Relaxed structures from a DFT study of C on Se's site beside a vacancy of Se across the layer in free-standing monolayer 2H-WSe2

They can include metastable forms and reference structures, such as a clean host or a free molecule. Learned potentials proposed many of the starting structures, and made any amorphous part.

A slab (CSe70W36, charge -2, net moment 2 μB), relaxed in r2SCAN+rVV10:
107
Lattice="19.7951 0 0 -9.8975 17.143 0 0 0 19" pbc="T T F"
Se 3.244 1.905 7.819
Se 6.585 1.9 7.821
Se 9.897 1.902 7.827
Se 13.21 1.899 7.821
Se 16.551 1.905 7.819
Se -1.623 4.713 7.819
Se 1.623 4.713 7.819
Se 4.929 4.75 7.838
Se 8.242 4.757 7.823
Se 11.552 4.757 7.823
Se 14.865 4.75 7.838
Se -3.289 7.609 7.821
Se 0 7.603 7.834
Se 3.289 7.609 7.821
Se 6.592 7.616 7.823
Se 9.897 7.618 7.825
Se 13.203 7.616 7.823
Se -4.947 10.477 7.827
Se -1.648 10.473 7.824
Se 1.648 10.473 7.824
Se 4.947 10.477 7.827
Se 8.247 10.482 7.823
Se 11.548 10.482 7.823
Se -6.601 13.346 7.821
Se -3.301 13.335 7.824
Se 0 13.333 7.827
Se 3.301 13.335 7.824
Se 6.601 13.346 7.821
Se 9.897 13.355 7.838
Se -8.277 16.237 7.819
Se -4.962 16.198 7.834
Se -1.653 16.19 7.824
Se 1.653 16.19 7.824
Se 4.962 16.197 7.834
Se 8.277 16.237 7.819
W 0.001 0.001 9.52
W 3.282 0.008 9.496
W 6.598 0 9.49
W 13.197 0 9.49
W 16.512 0.009 9.496
W 4.935 2.833 9.488
W 14.86 2.834 9.488
W -1.648 2.855 9.52
W 1.648 2.856 9.521
W 8.239 2.851 9.487
W 11.556 2.851 9.487
W -3.273 5.713 9.488
W 0 5.694 9.496
W 3.272 5.713 9.488
W 6.594 5.711 9.486
W 9.897 5.708 9.485
W 13.201 5.711 9.486
W -4.94 8.566 9.487
W -1.65 8.57 9.49
W 1.65 8.57 9.49
W 4.94 8.566 9.487
W 8.243 8.573 9.485
W 11.552 8.573 9.485
W -6.598 11.438 9.487
W -3.295 11.43 9.488
W 0 11.426 9.489
W 3.295 11.43 9.488
W 6.598 11.438 9.487
W 9.897 11.433 9.486
W -8.235 14.308 9.488
W -4.95 14.285 9.49
W -1.651 14.286 9.489
W 1.651 14.286 9.489
W 4.95 14.285 9.49
W 8.235 14.308 9.488
W 0 17.137 9.488
C 0 1.904 10.078
Se 9.897 1.903 11.146
Se 4.934 4.753 11.139
Se 8.244 4.758 11.148
Se 11.551 4.758 11.148
Se 14.861 4.753 11.139
Se 6.594 7.616 11.148
Se 9.898 7.618 11.144
Se 13.201 7.616 11.148
Se -4.948 10.476 11.146
Se 4.948 10.476 11.147
Se 8.247 10.48 11.148
Se 11.548 10.48 11.148
Se 9.897 13.35 11.139
Se 3.265 1.899 11.181
Se 6.588 1.902 11.156
Se 13.207 1.902 11.156
Se 16.53 1.899 11.181
Se -1.628 4.734 11.181
Se 1.628 4.735 11.181
Se -3.292 7.61 11.156
Se 0 7.608 11.151
Se 3.293 7.611 11.156
Se -1.649 10.474 11.153
Se 1.649 10.474 11.153
Se -6.602 13.342 11.156
Se -3.3 13.334 11.153
Se 0 13.333 11.151
Se 3.3 13.334 11.153
Se 6.602 13.342 11.156
Se -8.261 16.221 11.181
Se -4.957 16.195 11.151
Se -1.651 16.19 11.153
Se 1.651 16.19 11.153
Se 4.958 16.195 11.15
Se 8.261 16.222 11.18

A slab (CSe70W36, charge -2), relaxed in r2SCAN+rVV10:
107
Lattice="19.7951 0 0 -9.8975 17.143 0 0 0 19" pbc="T T F"
Se 3.166 1.904 7.836
Se 6.556 1.898 7.811
Se 9.897 1.902 7.813
Se 13.239 1.899 7.811
Se 16.628 1.908 7.836
Se 4.914 4.743 7.81
Se 14.88 4.744 7.811
Se -1.591 4.776 7.769
Se 1.589 4.773 7.769
Se 8.236 4.751 7.806
Se 11.558 4.751 7.806
Se -3.285 7.627 7.805
Se 0 7.636 7.821
Se 3.284 7.626 7.805
Se 6.587 7.613 7.81
Se 9.897 7.612 7.813
Se 13.208 7.614 7.81
Se -4.947 10.481 7.824
Se -1.649 10.49 7.822
Se 1.649 10.489 7.822
Se 4.947 10.481 7.824
Se 8.247 10.476 7.825
Se 11.548 10.476 7.825
Se -6.607 13.342 7.833
Se -3.308 13.344 7.827
Se 0.001 13.343 7.825
Se 3.31 13.344 7.827
Se 6.609 13.343 7.833
Se -4.985 16.197 7.835
Se -1.66 16.195 7.818
Se 1.661 16.195 7.818
Se 4.986 16.198 7.835
Se 9.898 13.339 7.858
Se -8.306 16.216 7.857
Se 8.311 16.219 7.86
W 6.582 0.001 9.483
W 9.898 0 9.476
W 13.214 0.002 9.482
W 4.89 2.838 9.472
W 8.227 2.847 9.469
W 11.567 2.847 9.469
W 14.904 2.839 9.473
W -1.503 2.911 9.46
W 1.494 2.904 9.457
W -3.266 5.722 9.458
W -0.001 5.729 9.481
W 3.264 5.72 9.457
W 6.58 5.703 9.465
W 9.897 5.7 9.467
W 13.213 5.704 9.466
W -4.937 8.566 9.477
W -1.648 8.584 9.483
W 1.648 8.583 9.483
W 4.936 8.565 9.476
W 8.241 8.56 9.477
W 11.554 8.56 9.477
W -6.596 11.427 9.491
W -3.297 11.435 9.488
W 0 11.438 9.488
W 3.298 11.435 9.488
W 6.596 11.427 9.49
W 9.898 11.415 9.496
W -8.239 14.283 9.516
W -4.955 14.289 9.498
W -1.653 14.293 9.486
W 1.654 14.294 9.486
W 4.957 14.289 9.497
W 8.241 14.284 9.516
W -6.64 17.12 9.512
W 6.64 17.124 9.511
W 9.903 17.082 9.627
C -0.005 1.829 10.174
Se 3.186 1.913 11.14
Se 6.557 1.911 11.136
Se 9.897 1.91 11.129
Se 13.237 1.911 11.136
Se 16.608 1.913 11.142
Se -1.633 4.732 11.145
Se 1.631 4.726 11.142
Se 4.915 4.749 11.116
Se 8.235 4.752 11.127
Se 11.559 4.752 11.127
Se 14.879 4.75 11.117
Se -3.288 7.61 11.142
Se 3.288 7.608 11.142
Se 6.587 7.602 11.134
Se 9.897 7.602 11.133
Se 13.208 7.602 11.135
Se -4.943 10.467 11.146
Se 4.944 10.466 11.146
Se 8.243 10.458 11.15
Se 0.001 13.345 11.149
Se -1.654 16.203 11.144
Se 1.656 16.203 11.144
Se 0 7.629 11.151
Se -1.648 10.484 11.152
Se 1.65 10.484 11.152
Se 11.552 10.458 11.15
Se -6.593 13.321 11.169
Se -3.299 13.339 11.154
Se 3.3 13.34 11.154
Se 6.595 13.322 11.169
Se 9.898 13.315 11.17
Se -8.234 16.175 11.231
Se -4.96 16.201 11.16
Se 4.962 16.202 11.159
Se 8.237 16.179 11.229

A slab (CSe70W36, charge -2, net moment 2 μB), relaxed in HSE06:
107
Lattice="19.7233 0 0 -9.8616 17.0809 0 0 0 19" pbc="T T F"
Se 3.235 1.9 7.823
Se 6.562 1.894 7.824
Se 9.862 1.896 7.83
Se 13.161 1.894 7.824
Se 16.488 1.9 7.822
Se -1.619 4.698 7.823
Se 1.62 4.699 7.823
Se 4.913 4.734 7.841
Se 8.213 4.741 7.826
Se 11.51 4.741 7.826
Se 14.811 4.734 7.841
Se -3.278 7.582 7.824
Se 0 7.576 7.836
Se 3.278 7.582 7.824
Se 6.569 7.589 7.826
Se 9.862 7.591 7.828
Se 13.155 7.589 7.826
Se -4.929 10.439 7.83
Se -1.642 10.435 7.826
Se 1.642 10.435 7.826
Se 4.929 10.439 7.83
Se 8.217 10.444 7.826
Se 11.506 10.444 7.826
Se -6.578 13.298 7.824
Se -3.289 13.288 7.826
Se 0 13.285 7.828
Se 3.289 13.288 7.826
Se 6.578 13.298 7.824
Se 9.862 13.306 7.841
Se -4.944 16.139 7.836
Se -1.647 16.132 7.826
Se 1.647 16.132 7.826
Se 4.944 16.139 7.836
Se -8.246 16.176 7.823
Se 8.246 16.176 7.823
W 0 0.003 9.523
W 3.273 0.008 9.495
W 6.574 0.001 9.489
W 13.149 0.001 9.489
W 16.45 0.008 9.495
W -1.641 2.845 9.523
W 1.641 2.845 9.523
W 4.919 2.825 9.488
W 8.21 2.842 9.486
W 11.513 2.842 9.486
W 14.805 2.825 9.488
W -3.263 5.693 9.488
W 0 5.676 9.495
W 3.263 5.694 9.488
W 6.571 5.692 9.486
W 9.862 5.688 9.484
W 13.152 5.692 9.486
W -4.923 8.536 9.486
W -1.645 8.54 9.489
W 1.645 8.54 9.489
W 4.923 8.536 9.486
W 8.214 8.543 9.484
W 11.51 8.543 9.484
W -6.574 11.396 9.486
W -3.283 11.389 9.486
W 0 11.386 9.487
W 3.283 11.389 9.486
W 6.574 11.396 9.486
W 9.862 11.391 9.486
W -4.932 14.233 9.489
W -1.645 14.235 9.487
W 1.645 14.235 9.487
W 4.932 14.233 9.489
W -8.206 14.255 9.488
W 8.206 14.255 9.488
W 0 17.076 9.486
C 0 1.898 10.1
Se 9.862 1.897 11.142
Se 4.917 4.737 11.135
Se 8.215 4.742 11.144
Se 11.509 4.742 11.144
Se 14.806 4.737 11.135
Se 0 7.582 11.146
Se 6.57 7.59 11.144
Se 9.862 7.591 11.14
Se 13.153 7.59 11.144
Se -4.93 10.439 11.142
Se -1.643 10.437 11.148
Se 1.643 10.437 11.148
Se 4.93 10.439 11.142
Se 8.217 10.443 11.144
Se 11.506 10.443 11.144
Se -3.288 13.286 11.148
Se 0 13.285 11.146
Se 3.288 13.286 11.148
Se 9.862 13.3 11.135
Se -4.939 16.136 11.146
Se -1.645 16.132 11.148
Se 1.645 16.132 11.148
Se 4.939 16.136 11.146
Se 3.258 1.892 11.177
Se 6.566 1.896 11.152
Se 13.158 1.896 11.152
Se 16.465 1.892 11.177
Se -1.624 4.721 11.177
Se 1.624 4.722 11.178
Se -3.281 7.585 11.152
Se 3.281 7.585 11.152
Se -6.577 13.294 11.152
Se 6.577 13.294 11.152
Se -8.228 16.16 11.177
Se 8.228 16.16 11.177

A slab (CSe70W36, charge -2), relaxed in HSE06:
107
Lattice="19.7233 0 0 -9.8616 17.0809 0 0 0 19" pbc="T T F"
Se 3.153 1.899 7.84
Se 6.531 1.893 7.814
Se 9.862 1.896 7.815
Se 13.193 1.894 7.814
Se 16.57 1.902 7.84
Se 4.896 4.727 7.812
Se 8.206 4.734 7.807
Se 11.516 4.735 7.807
Se 14.826 4.728 7.813
Se -1.582 4.764 7.771
Se 1.579 4.761 7.771
Se -3.272 7.601 7.808
Se 0 7.61 7.824
Se 3.271 7.599 7.808
Se 6.563 7.587 7.811
Se 9.861 7.585 7.815
Se 13.16 7.587 7.811
Se -4.929 10.444 7.826
Se 4.929 10.444 7.825
Se 8.217 10.438 7.827
Se 11.506 10.438 7.827
Se -1.643 10.453 7.825
Se 1.643 10.453 7.824
Se -6.584 13.294 7.837
Se -3.297 13.297 7.829
Se 0 13.296 7.827
Se 3.298 13.297 7.829
Se 6.586 13.295 7.837
Se -4.97 16.139 7.839
Se -1.655 16.138 7.821
Se 1.656 16.138 7.82
Se 4.97 16.14 7.838
Se 9.862 13.29 7.861
Se -8.279 16.155 7.862
Se 8.283 16.157 7.864
W 6.557 0.003 9.481
W 9.862 0.001 9.475
W 13.167 0.003 9.481
W 4.872 2.831 9.472
W 8.197 2.839 9.467
W 11.526 2.839 9.467
W 14.851 2.832 9.472
W -1.488 2.904 9.461
W 1.481 2.897 9.457
W -3.255 5.701 9.456
W -0.001 5.714 9.483
W 3.253 5.699 9.455
W 6.557 5.684 9.463
W 9.861 5.68 9.465
W 13.165 5.684 9.464
W -4.92 8.536 9.475
W 4.919 8.535 9.474
W 8.211 8.529 9.475
W 11.512 8.529 9.475
W -1.642 8.555 9.483
W 1.642 8.554 9.482
W -6.572 11.385 9.489
W -3.286 11.395 9.486
W 0 11.399 9.487
W 3.286 11.395 9.486
W 6.573 11.385 9.489
W 9.862 11.372 9.495
W -8.21 14.229 9.516
W -4.938 14.237 9.497
W -1.647 14.243 9.485
W 1.648 14.243 9.485
W 4.939 14.238 9.496
W 8.212 14.23 9.516
W -6.617 17.06 9.513
W 6.618 17.062 9.511
W 9.866 17.022 9.633
C -0.005 1.824 10.195
Se 3.171 1.909 11.133
Se 6.533 1.906 11.131
Se 9.861 1.905 11.123
Se 13.19 1.906 11.131
Se 16.551 1.909 11.134
Se -1.63 4.719 11.142
Se 1.627 4.713 11.138
Se 4.897 4.734 11.111
Se 8.205 4.736 11.121
Se 11.517 4.736 11.122
Se 14.824 4.735 11.112
Se -3.278 7.583 11.136
Se 0 7.607 11.148
Se 3.277 7.581 11.136
Se 6.563 7.575 11.129
Se 9.861 7.574 11.127
Se 13.159 7.575 11.129
Se -4.926 10.429 11.141
Se -1.643 10.448 11.147
Se 1.644 10.448 11.147
Se 4.926 10.429 11.141
Se 8.213 10.419 11.145
Se 11.51 10.419 11.145
Se -3.287 13.292 11.149
Se 0.001 13.299 11.144
Se 3.288 13.293 11.149
Se -1.649 16.146 11.138
Se 1.65 16.146 11.138
Se -6.568 13.272 11.165
Se 6.569 13.273 11.164
Se 9.862 13.265 11.166
Se -8.201 16.111 11.229
Se -4.943 16.144 11.155
Se 4.944 16.144 11.154
Se 8.202 16.115 11.227

A slab (CSe70W36, charge -2), relaxed in HSE06:
107
Lattice="19.7233 0 0 -9.8616 17.0809 0 0 0 19" pbc="T T F"
Se 3.239 1.903 7.817
Se 6.565 1.893 7.819
Se 9.862 1.896 7.826
Se 13.158 1.893 7.819
Se 16.484 1.904 7.817
Se -1.615 4.688 7.834
Se 1.614 4.687 7.834
Se 4.913 4.737 7.84
Se 8.213 4.743 7.823
Se 11.51 4.743 7.824
Se 14.81 4.737 7.84
Se -3.275 7.578 7.83
Se 0 7.568 7.845
Se 3.275 7.577 7.83
Se 6.568 7.591 7.826
Se 9.862 7.594 7.828
Se 13.155 7.591 7.827
Se -4.928 10.438 7.832
Se -1.641 10.43 7.831
Se 1.642 10.43 7.831
Se 4.928 10.438 7.832
Se 8.217 10.447 7.827
Se 11.506 10.447 7.827
Se -6.577 13.297 7.824
Se -3.288 13.285 7.827
Se 0 13.281 7.83
Se 3.288 13.285 7.827
Se 6.578 13.298 7.824
Se 9.862 13.309 7.838
Se -4.942 16.14 7.833
Se -1.646 16.129 7.824
Se 1.646 16.129 7.824
Se 4.943 16.14 7.833
Se -8.238 16.176 7.814
Se 8.24 16.177 7.815
W 0.002 0.008 9.495
W 3.275 0.019 9.489
W 6.576 0.001 9.485
W 13.147 0.001 9.485
W 16.448 0.02 9.489
W 1.639 2.828 9.53
W 4.924 2.827 9.483
W 8.211 2.843 9.482
W 11.512 2.843 9.482
W 14.799 2.827 9.484
W 18.083 2.83 9.532
W -3.262 5.687 9.493
W 0 5.673 9.509
W 3.262 5.686 9.493
W 6.572 5.693 9.485
W 9.861 5.69 9.482
W 13.151 5.693 9.485
W -4.923 8.535 9.488
W -1.643 8.535 9.496
W 1.643 8.535 9.496
W 4.923 8.534 9.488
W 8.214 8.545 9.485
W 11.509 8.545 9.485
W -6.574 11.397 9.487
W -3.283 11.388 9.489
W 0 11.383 9.491
W 3.283 11.388 9.489
W 6.574 11.397 9.487
W 9.862 11.395 9.486
W -4.931 14.234 9.487
W -1.644 14.233 9.487
W 1.645 14.233 9.487
W 4.931 14.234 9.487
W -8.207 14.259 9.485
W 8.207 14.26 9.485
W 0 17.076 9.483
C -0.001 1.908 10.12
Se 6.569 1.895 11.148
Se 9.862 1.897 11.139
Se 13.154 1.896 11.148
Se 4.922 4.735 11.136
Se 8.215 4.742 11.142
Se 11.507 4.742 11.142
Se 14.801 4.735 11.136
Se 6.572 7.59 11.145
Se 9.861 7.592 11.14
Se 13.151 7.59 11.145
Se -4.931 10.438 11.144
Se 4.931 10.438 11.144
Se 8.218 10.446 11.144
Se 11.505 10.446 11.144
Se -6.578 13.298 11.15
Se -3.288 13.287 11.148
Se 0 13.285 11.147
Se 3.288 13.287 11.148
Se 6.579 13.299 11.15
Se 9.862 13.308 11.134
Se -4.94 16.139 11.141
Se -1.645 16.132 11.146
Se 1.645 16.132 11.146
Se 4.94 16.139 11.141
Se 3.265 1.899 11.172
Se 16.457 1.898 11.173
Se -1.626 4.714 11.186
Se 1.625 4.713 11.185
Se -3.282 7.58 11.155
Se 0 7.579 11.157
Se 3.282 7.579 11.155
Se -1.644 10.436 11.152
Se 1.644 10.436 11.152
Se -8.23 16.172 11.169
Se 8.231 16.173 11.168

A slab (CSe70W36, charge +2), relaxed in HSE06:
107
Lattice="19.7233 0 0 -9.8616 17.0809 0 0 0 19" pbc="T T F"
Se 3.297 1.904 7.781
Se 6.589 1.903 7.816
Se 9.866 1.898 7.826
Se 13.143 1.895 7.834
Se 16.437 1.88 7.801
Se 1.653 4.747 7.782
Se 11.513 4.748 7.828
Se 14.797 4.734 7.838
Se 4.958 4.76 7.818
Se 8.237 4.751 7.82
Se -3.281 7.564 7.836
Se -0.001 7.575 7.831
Se 3.299 7.6 7.816
Se 6.589 7.605 7.82
Se 9.874 7.598 7.825
Se 13.157 7.592 7.832
Se -4.933 10.437 7.834
Se -1.649 10.426 7.836
Se 1.64 10.432 7.83
Se 4.933 10.441 7.826
Se 8.225 10.443 7.828
Se 11.51 10.445 7.832
Se -6.595 13.304 7.836
Se -3.3 13.286 7.836
Se -0.009 13.28 7.832
Se 3.28 13.281 7.831
Se 6.569 13.281 7.834
Se 9.855 13.295 7.838
Se -4.946 16.139 7.831
Se -1.651 16.132 7.83
Se 1.637 16.127 7.831
Se 4.932 16.133 7.849
Se 8.204 16.142 7.802
Se -1.612 4.635 7.873
Se -8.298 16.214 7.873
W 3.282 0.043 9.491
W 6.565 0.012 9.488
W 9.857 0.001 9.492
W 13.136 -0.001 9.498
W 16.468 0.018 9.506
W 19.563 0.01 9.527
W 18.008 2.703 9.527
W 14.792 2.836 9.5
W 1.742 2.901 9.452
W 4.943 2.855 9.472
W 8.224 2.852 9.486
W 11.504 2.851 9.493
W 0.034 5.668 9.492
W 3.3 5.699 9.472
W 6.594 5.705 9.481
W 9.872 5.701 9.49
W 13.155 5.692 9.496
W 16.453 5.661 9.5
W -4.924 8.534 9.497
W -1.643 8.518 9.496
W 1.649 8.526 9.488
W 4.938 8.542 9.486
W 8.229 8.545 9.49
W 11.511 8.544 9.494
W -6.577 11.396 9.497
W -3.293 11.384 9.497
W -0.004 11.379 9.494
W 3.286 11.382 9.492
W 6.577 11.384 9.493
W 9.863 11.394 9.496
W -4.949 14.246 9.496
W -1.652 14.234 9.495
W 1.637 14.23 9.495
W 4.924 14.223 9.498
W 8.209 14.239 9.501
W -8.237 14.265 9.5
C 0.093 1.953 9.769
Se -1.609 4.653 11.134
Se 4.95 4.755 11.133
Se -8.28 16.208 11.134
Se 3.273 1.935 11.167
Se 6.576 1.911 11.15
Se 9.859 1.9 11.155
Se 13.134 1.895 11.16
Se 16.423 1.883 11.219
Se 1.668 4.711 11.166
Se 11.507 4.749 11.158
Se 14.793 4.738 11.16
Se 8.229 4.751 11.151
Se -3.282 7.567 11.16
Se 0.01 7.572 11.154
Se 3.299 7.585 11.15
Se 6.585 7.598 11.151
Se 9.869 7.596 11.157
Se 13.153 7.592 11.159
Se -4.933 10.437 11.16
Se -1.647 10.426 11.156
Se 1.643 10.426 11.153
Se 4.932 10.434 11.155
Se 8.223 10.438 11.158
Se 11.508 10.442 11.159
Se -6.593 13.301 11.16
Se -3.299 13.288 11.156
Se -0.008 13.28 11.157
Se 3.277 13.277 11.159
Se 6.565 13.274 11.16
Se 9.857 13.289 11.16
Se -4.942 16.15 11.153
Se -1.654 16.137 11.154
Se 1.632 16.127 11.159
Se 4.926 16.129 11.153
Se 8.199 16.128 11.219

A slab (CSe70W36, charge +1, net moment 1 μB), relaxed in HSE06:
107
Lattice="19.7233 0 0 -9.8616 17.0809 0 0 0 19" pbc="T T F"
Se 3.258 1.899 7.817
Se 6.571 1.899 7.829
Se 9.862 1.896 7.834
Se 13.15 1.894 7.831
Se 16.462 1.889 7.817
Se -1.615 4.677 7.846
Se 1.631 4.725 7.813
Se 4.937 4.748 7.828
Se 8.224 4.744 7.827
Se 11.509 4.743 7.829
Se 14.8 4.736 7.838
Se -3.282 7.575 7.835
Se -0.002 7.573 7.842
Se 3.287 7.59 7.828
Se 6.577 7.596 7.827
Se 9.866 7.593 7.829
Se 13.154 7.59 7.831
Se -4.932 10.438 7.837
Se -1.647 10.43 7.841
Se 1.64 10.433 7.837
Se 4.929 10.439 7.833
Se 8.219 10.44 7.829
Se 11.507 10.441 7.831
Se -6.586 13.298 7.835
Se -3.297 13.287 7.841
Se -0.005 13.283 7.84
Se 3.284 13.285 7.837
Se 6.571 13.287 7.831
Se 9.857 13.293 7.837
Se -4.948 16.14 7.841
Se -1.651 16.132 7.838
Se 1.642 16.13 7.837
Se 4.941 16.138 7.847
Se -8.264 16.19 7.847
Se 8.22 16.155 7.814
W 3.27 0.026 9.503
W 6.564 0.007 9.498
W 9.858 0 9.498
W 13.146 0.003 9.499
W 16.469 0.016 9.501
W 19.659 0.016 9.513
W 4.921 2.847 9.485
W 8.215 2.848 9.492
W 11.509 2.847 9.494
W 14.801 2.831 9.492
W 18.069 2.786 9.514
W 1.661 2.865 9.494
W -3.266 5.675 9.495
W 0.016 5.664 9.502
W 3.283 5.687 9.484
W 6.58 5.697 9.488
W 9.865 5.694 9.491
W 13.151 5.691 9.493
W -4.926 8.533 9.497
W -1.646 8.525 9.501
W 1.645 8.529 9.497
W 4.931 8.538 9.492
W 8.221 8.542 9.491
W 11.508 8.541 9.493
W -6.578 11.394 9.497
W -3.291 11.385 9.5
W -0.003 11.382 9.501
W 3.285 11.384 9.497
W 6.576 11.389 9.494
W 9.861 11.389 9.492
W -4.947 14.24 9.501
W -1.65 14.235 9.501
W 1.642 14.233 9.5
W 4.932 14.23 9.499
W 8.21 14.246 9.491
W -8.226 14.26 9.494
C 0.051 1.919 10.021
Se 4.934 4.747 11.143
Se 14.798 4.736 11.148
Se 9.856 13.291 11.148
Se 3.25 1.924 11.174
Se 6.565 1.907 11.156
Se 9.86 1.901 11.156
Se 13.15 1.899 11.16
Se 16.463 1.904 11.185
Se -1.624 4.676 11.158
Se 1.65 4.704 11.177
Se 8.221 4.747 11.153
Se 11.507 4.745 11.156
Se -3.286 7.572 11.161
Se 0.003 7.575 11.159
Se 3.291 7.58 11.156
Se 6.578 7.593 11.153
Se 9.864 7.592 11.153
Se 13.15 7.589 11.156
Se -4.935 10.436 11.159
Se -1.647 10.43 11.161
Se 1.643 10.43 11.16
Se 4.932 10.435 11.155
Se 8.22 10.438 11.155
Se 11.504 10.439 11.156
Se -6.592 13.295 11.161
Se -3.297 13.287 11.161
Se -0.004 13.283 11.162
Se 3.286 13.283 11.161
Se 6.575 13.285 11.159
Se -4.944 16.143 11.16
Se -1.651 16.136 11.16
Se 1.641 16.132 11.161
Se 4.94 16.137 11.153
Se 8.236 16.147 11.187
Se -8.269 16.182 11.158

A slab (CSe70W36, charge +2), relaxed in rev-vdW-DF2:
107
Lattice="19.8263 0 0 -9.9132 17.1701 0 0 0 19" pbc="T T F"
Se 3.301 1.91 7.771
Se 6.618 1.913 7.798
Se 9.916 1.908 7.807
Se 13.213 1.906 7.814
Se 16.529 1.893 7.786
Se -1.621 4.664 7.847
Se 1.653 4.766 7.77
Se 4.978 4.782 7.801
Se 8.277 4.774 7.802
Se 11.57 4.773 7.808
Se 14.874 4.76 7.82
Se -3.3 7.605 7.818
Se -0.003 7.613 7.813
Se 3.314 7.637 7.798
Se 6.621 7.642 7.802
Se 9.924 7.637 7.804
Se 13.224 7.632 7.812
Se -4.958 10.492 7.813
Se -1.658 10.48 7.817
Se 1.648 10.486 7.812
Se 4.958 10.495 7.806
Se 8.267 10.495 7.808
Se 11.569 10.498 7.812
Se -6.63 13.371 7.818
Se -3.318 13.356 7.817
Se -0.008 13.35 7.813
Se 3.298 13.351 7.811
Se 6.605 13.351 7.814
Se 9.907 13.362 7.82
Se -4.974 16.223 7.813
Se -1.66 16.216 7.812
Se 1.646 16.213 7.811
Se 4.961 16.219 7.83
Se 8.252 16.23 7.786
Se -8.337 16.296 7.847
W 3.293 0.037 9.495
W 6.598 0.012 9.49
W 9.908 0.003 9.493
W 13.205 0 9.498
W 16.558 0.021 9.504
W 19.691 0.015 9.526
W 18.12 2.738 9.526
W 1.739 2.913 9.463
W 4.961 2.865 9.474
W 8.264 2.865 9.487
W 11.563 2.866 9.493
W 14.871 2.851 9.498
W -3.282 5.693 9.5
W 0.026 5.694 9.494
W 3.309 5.725 9.474
W 6.625 5.733 9.483
W 9.92 5.732 9.49
W 13.22 5.723 9.496
W -4.952 8.581 9.498
W -1.654 8.564 9.497
W 1.657 8.57 9.49
W 4.962 8.586 9.487
W 8.272 8.586 9.49
W 11.568 8.587 9.495
W -3.31 11.443 9.497
W -0.005 11.441 9.495
W 3.304 11.44 9.493
W 6.611 11.443 9.493
W 9.914 11.449 9.496
W -6.61 11.452 9.498
W -8.277 14.343 9.5
W -4.975 14.318 9.497
W -1.66 14.307 9.495
W 1.647 14.305 9.495
W 4.951 14.298 9.498
W 8.253 14.315 9.498
C 0.093 1.961 9.862
Se 3.282 1.939 11.189
Se 6.606 1.921 11.171
Se 9.909 1.911 11.176
Se 13.206 1.907 11.179
Se 16.519 1.898 11.229
Se -1.619 4.68 11.162
Se 1.668 4.736 11.19
Se 4.97 4.777 11.154
Se 8.269 4.774 11.171
Se 11.565 4.774 11.178
Se 14.87 4.764 11.176
Se -3.302 7.608 11.18
Se 0.007 7.612 11.174
Se 3.314 7.622 11.171
Se 6.617 7.636 11.171
Se 9.92 7.635 11.18
Se 13.22 7.632 11.179
Se -4.958 10.492 11.182
Se -1.656 10.481 11.177
Se 1.651 10.481 11.173
Se 4.957 10.488 11.176
Se 8.264 10.491 11.178
Se 11.567 10.495 11.179
Se 3.296 13.347 11.179
Se 6.602 13.345 11.179
Se -6.628 13.368 11.18
Se -3.316 13.357 11.177
Se -0.007 13.351 11.178
Se 9.908 13.358 11.177
Se -4.969 16.232 11.174
Se -1.663 16.221 11.173
Se 1.641 16.212 11.179
Se 4.957 16.216 11.17
Se 8.251 16.218 11.23
Se -8.322 16.29 11.161

A slab (CSe70W36, charge +1, net moment 1 μB), relaxed in rev-vdW-DF2:
107
Lattice="19.8263 0 0 -9.9132 17.1701 0 0 0 19" pbc="T T F"
Se 3.262 1.907 7.809
Se 6.6 1.909 7.813
Se 9.914 1.907 7.817
Se 13.223 1.905 7.812
Se 16.559 1.905 7.801
Se -1.623 4.711 7.815
Se 1.63 4.733 7.809
Se 4.955 4.768 7.817
Se 8.263 4.767 7.813
Se 11.566 4.769 7.813
Se 14.877 4.765 7.819
Se -3.299 7.618 7.816
Se 0 7.611 7.825
Se 3.301 7.623 7.813
Se 6.607 7.634 7.813
Se 9.917 7.633 7.812
Se 13.222 7.631 7.814
Se -4.955 10.494 7.819
Se -1.653 10.485 7.823
Se 1.649 10.488 7.822
Se 4.957 10.494 7.817
Se 8.261 10.494 7.813
Se 11.567 10.497 7.814
Se -6.617 13.365 7.816
Se -3.312 13.358 7.823
Se -0.002 13.354 7.823
Se 3.305 13.354 7.82
Se 6.609 13.361 7.812
Se 9.914 13.364 7.819
Se -4.974 16.226 7.825
Se -1.659 16.216 7.822
Se 1.652 16.217 7.82
Se 4.972 16.225 7.826
Se -8.296 16.27 7.815
Se 8.277 16.25 7.802
W 3.278 0.02 9.506
W 6.6 0.008 9.501
W 9.911 0.002 9.501
W 13.22 0.003 9.499
W 16.556 0.02 9.499
W 19.801 0.034 9.506
W 14.885 2.849 9.488
W 18.19 2.821 9.505
W 1.645 2.856 9.51
W 4.939 2.853 9.49
W 8.256 2.859 9.497
W 11.572 2.861 9.497
W -3.277 5.707 9.492
W 0.003 5.691 9.506
W 3.289 5.713 9.49
W 6.611 5.725 9.494
W 9.914 5.726 9.495
W 13.218 5.721 9.494
W -4.952 8.582 9.498
W -1.654 8.57 9.502
W 1.655 8.574 9.501
W 4.951 8.582 9.497
W 8.263 8.584 9.495
W 11.568 8.587 9.496
W -3.305 11.446 9.502
W -0.003 11.444 9.504
W 3.305 11.443 9.501
W 9.912 11.448 9.494
W -6.609 11.452 9.499
W 6.611 11.453 9.496
W -8.261 14.34 9.493
W -4.97 14.314 9.502
W -1.656 14.307 9.504
W 1.654 14.31 9.503
W 4.961 14.309 9.499
W 8.257 14.328 9.488
C 0.025 1.923 10.119
Se 3.258 1.926 11.199
Se 6.596 1.915 11.182
Se 9.914 1.911 11.179
Se 13.228 1.91 11.179
Se 16.566 1.921 11.193
Se -1.634 4.701 11.186
Se 1.644 4.721 11.198
Se 4.953 4.767 11.166
Se 8.262 4.769 11.177
Se 11.567 4.77 11.177
Se 14.879 4.762 11.164
Se -3.303 7.612 11.181
Se 0.002 7.613 11.181
Se 3.304 7.616 11.181
Se 6.609 7.632 11.177
Se 9.916 7.633 11.178
Se 13.22 7.628 11.178
Se -4.958 10.492 11.181
Se -1.654 10.484 11.183
Se 1.652 10.486 11.182
Se 4.96 10.492 11.179
Se 8.262 10.494 11.177
Se 11.564 10.496 11.178
Se -6.624 13.364 11.182
Se -3.313 13.357 11.183
Se 0 13.355 11.185
Se 3.308 13.354 11.183
Se 6.616 13.363 11.179
Se 9.912 13.366 11.165
Se -4.971 16.227 11.181
Se -1.658 16.219 11.183
Se 1.653 16.219 11.183
Se 4.973 16.225 11.174
Se 8.295 16.248 11.193
Se -8.311 16.266 11.187
